Relaxed crystal structures

HfO(SO4) (C2/c), relaxed in r2SCAN:
{"group": "C2/c", "cell": {"a": 7.641, "b": 7.52, "c": 7.56, "beta": 119.45}, "sites": [["Hf", "4b", 0, 0.5, 0], ["S", "4e", 0, 0.1189, 0.25], ["O", "4e", 0, 0.5744, 0.25], ["O", "8f", 0.1785, 0.0051, 0.341], ["O", "8f", 0.001, 0.2304, 0.0891]]}

TaO(PO4) (C2/c), relaxed in r2SCAN:
{"group": "C2/c", "cell": {"a": 7.442, "b": 7.404, "c": 7.413, "beta": 119.48}, "sites": [["Ta", "4b", 0, 0.5, 0], ["P", "4e", 0, 0.1232, 0.25], ["O", "4e", 0, 0.5706, 0.25], ["O", "8f", 0.1916, 0.0041, 0.3475], ["O", "8f", 0.0021, 0.2432, 0.0815]]}

TaO(PO4) (Cc), relaxed in r2SCAN:
{"group": "Cc", "cell": {"a": 7.442, "b": 7.404, "c": 7.421, "beta": 119.51}, "sites": [["Ta", "4a", 0, 0.503, 0.02], ["P", "4a", 0.0004, 0.1234, 0.2635], ["O", "4a", 0.0001, 0.5709, 0.2648], ["O", "4a", 0.1917, 0.0039, 0.3606], ["O", "4a", 0.8084, 0.0047, 0.1653], ["O", "4a", 0.003, 0.2442, 0.0961], ["O", "4a", 0.998, 0.2425, 0.4324]]}

PaO(PO4) (C2/c), relaxed in r2SCAN:
{"group": "C2/c", "cell": {"a": 8.031, "b": 7.886, "c": 8.065, "beta": 120.11}, "sites": [["Pa", "4b", 0, 0.5, 0], ["P", "4e", 0, 0.1224, 0.25], ["O", "4e", 0, 0.5691, 0.25], ["O", "8f", 0.1806, 0.0112, 0.3412], ["O", "8f", 0.0012, 0.2358, 0.0946]]}
